Relaxed point defects in In4TiSe2S6 (R3m)

Each is one defect in a periodic cell, named by the atoms that it adds and removes. Nearby atoms may have rearranged, and its site needn't be the most stable one. Unless it was free, the lattice is the bulk crystal's, which may come from another functional.

One interstitial Ag atom (AgIn16S24Se8Ti4, net moment 0.9 μB), relaxed in r2SCAN+rVV10 with the lattice free:
53
Lattice="7.6399 4.4126 -6.1156 7.6554 -4.4206 6.1281 -0.0004 -8.8219 -6.1181" pbc="T T T"
In 7.61 -4.369 -10.16
Ti 3.698 -6.544 -8.974
Ti 11.509 -6.538 -8.901
Ti 7.615 0.017 -8.904
S 5.5 -7.585 -7.654
S 9.715 -7.59 -7.703
Se 7.614 -4.437 -7.558
In 7.592 -2.109 -6.252
In 2.003 -5.567 -6.21
In 11.472 -8.676 -6.092
In 3.707 -8.641 -6.117
In 13.243 -5.557 -6.145
In 5.517 -5.505 -6.116
In 9.643 -5.511 -6.111
Se 7.601 0.024 -4.69
S 7.595 -6.346 -4.583
S 5.906 -3.37 -4.594
S 9.309 -3.369 -4.601
Se 3.735 -6.566 -4.469
Se 11.443 -6.572 -4.496
In 7.583 -8.789 -4.005
In 3.77 -2.198 -4.043
In 11.431 -2.188 -4.036
Ti 7.599 -4.49 -2.785
Ag 7.586 0.033 -2.051
S 5.581 -12.034 -1.654
S 3.803 -8.935 -1.658
S 1.752 -5.421 -1.699
S 5.82 -5.441 -1.658
S 9.393 -5.431 -1.654
S 13.468 -5.431 -1.696
S 11.447 -8.912 -1.634
S 7.612 -2.411 -1.587
Se 7.605 -8.801 -1.416
Se 3.832 -2.169 -1.441
Se 11.384 -2.159 -1.43
In 1.804 -3.314 -0.135
In 13.413 -3.332 -0.131
In 7.617 -6.483 -0.029
In 5.776 -3.388 0.006
In 9.432 -3.39 0.026
S 7.62 -10.779 1.508
S 5.891 -7.811 1.517
S 9.326 -7.826 1.508
S 3.754 -4.171 1.516
S 11.463 -4.185 1.51
S 2.053 -1.223 1.522
S 5.475 -1.198 1.533
S 9.694 -1.185 1.539
S 13.177 -1.216 1.51
Se 7.595 -4.416 1.62
S 7.619 -6.742 4.42
S 9.623 -3.251 4.484
